Relaxed structures: PtAl4Si

One point defect at a time was put into PtAl4Si: Pt-on-Al antisite; Si vacancy; Pt vacancy. The perfect cell has 24 atoms. Its lattice was held, and the atoms relaxed.

A neutral Pt-on-Al antisite in PtAl4Si (P4/mmm), 24-atom cell, relaxed in r2SCAN:
24
Lattice="4.2475 4.2475 -5.7804 4.2475 -4.2475 5.7804 -4.2475 -4.2475 -5.7804" pbc="T T T"
Al 0 -2.124 -7.151
Al 2.097 0.023 -7.186
Pt 0 -4.244 -5.762
Pt 0 -0.003 -5.762
Al -2.189 -4.204 -4.415
Al 2.189 -4.204 -4.415
Al 0 -2.124 -4.377
Al 2.189 -0.044 -4.415
Al 4.247 2.124 -4.41
Pt 4.247 -2.124 -4.095
Si 2.153 -2.124 -2.915
Si 6.342 -2.124 -2.915
Al 0 -2.124 -1.466
Al 2.151 -4.225 -1.406
Al 4.247 -2.124 -1.403
Al 2.151 -0.023 -1.406
Al 6.344 -0.023 -1.406
Al 0 -6.371 -1.228
Pt 0 -4.157 -0.099
Pt 0 -0.09 -0.099
Al 2.058 -4.291 1.366
Al 4.247 -2.124 1.388
Si 2.133 -2.124 2.884
Si 6.362 -2.124 2.884

A neutral Pt-on-Al antisite in PtAl4Si (P4/mmm), 24-atom cell, relaxed in PBEsol:
24
Lattice="4.2465 4.2465 -5.7681 4.2465 -4.2465 5.7681 -4.2465 -4.2465 -5.7681" pbc="T T T"
Al 2.096 0.026 -7.177
Al 0 -2.123 -7.14
Pt 0 -4.243 -5.746
Pt 0 -0.003 -5.746
Al -2.194 -4.202 -4.401
Al 2.194 -4.202 -4.401
Al 0 -2.123 -4.362
Al 2.194 -0.045 -4.401
Al 4.247 2.123 -4.393
Pt 4.247 -2.123 -4.106
Si 2.162 -2.123 -2.913
Si 6.331 -2.123 -2.913
Al 0 -2.123 -1.474
Al 2.151 -4.221 -1.409
Al 4.247 -2.123 -1.399
Al 2.151 -0.026 -1.409
Al 6.342 -0.026 -1.409
Al 0 -6.37 -1.213
Pt 0 -4.152 -0.099
Pt 0 -0.094 -0.099
Al 2.052 -4.291 1.367
Al 4.247 -2.123 1.396
Si 2.136 -2.123 2.881
Si 6.357 -2.123 2.881

A neutral Si vacancy in PtAl4Si (P4/mmm), 24-atom cell, relaxed in r2SCAN:
{"group": "I4/mmm", "cell": {"a": 8.495, "c": 11.561}, "sites": [["Al", "16n", 0, 0.2425, 0.1241], ["Al", "16n", 0, 0.2521, 0.3679], ["Pt", "8f", 0.25, 0.25, 0.25], ["Si", "2b", 0, 0, 0.5], ["Si", "4c", 0, 0.5, 0]]}

A neutral Si vacancy in PtAl4Si (P4/mmm), 24-atom cell, relaxed in PBEsol:
{"group": "I4/mmm", "cell": {"a": 8.493, "c": 11.536}, "sites": [["Al", "16n", 0, 0.2409, 0.1235], ["Al", "16n", 0, 0.2524, 0.3683], ["Pt", "8f", 0.25, 0.25, 0.25], ["Si", "2b", 0, 0, 0.5], ["Si", "4c", 0, 0.5, 0]]}

A neutral Pt vacancy in PtAl4Si (P4/mmm), 24-atom cell, relaxed in r2SCAN:
{"group": "I4/mmm", "cell": {"a": 8.495, "c": 11.561}, "sites": [["Al", "16n", 0, 0.2425, 0.1175], ["Al", "16n", 0, 0.2496, 0.3797], ["Pt", "2b", 0, 0, 0.5], ["Pt", "4c", 0, 0.5, 0], ["Si", "8f", 0.25, 0.25, 0.25]]}

A neutral Pt vacancy in PtAl4Si (P4/mmm), 24-atom cell, relaxed in PBEsol:
{"group": "I4/mmm", "cell": {"a": 8.493, "c": 11.536}, "sites": [["Al", "16n", 0, 0.2413, 0.1175], ["Al", "16n", 0, 0.25, 0.3791], ["Pt", "2b", 0, 0, 0.5], ["Pt", "4c", 0, 0.5, 0], ["Si", "8f", 0.25, 0.25, 0.25]]}
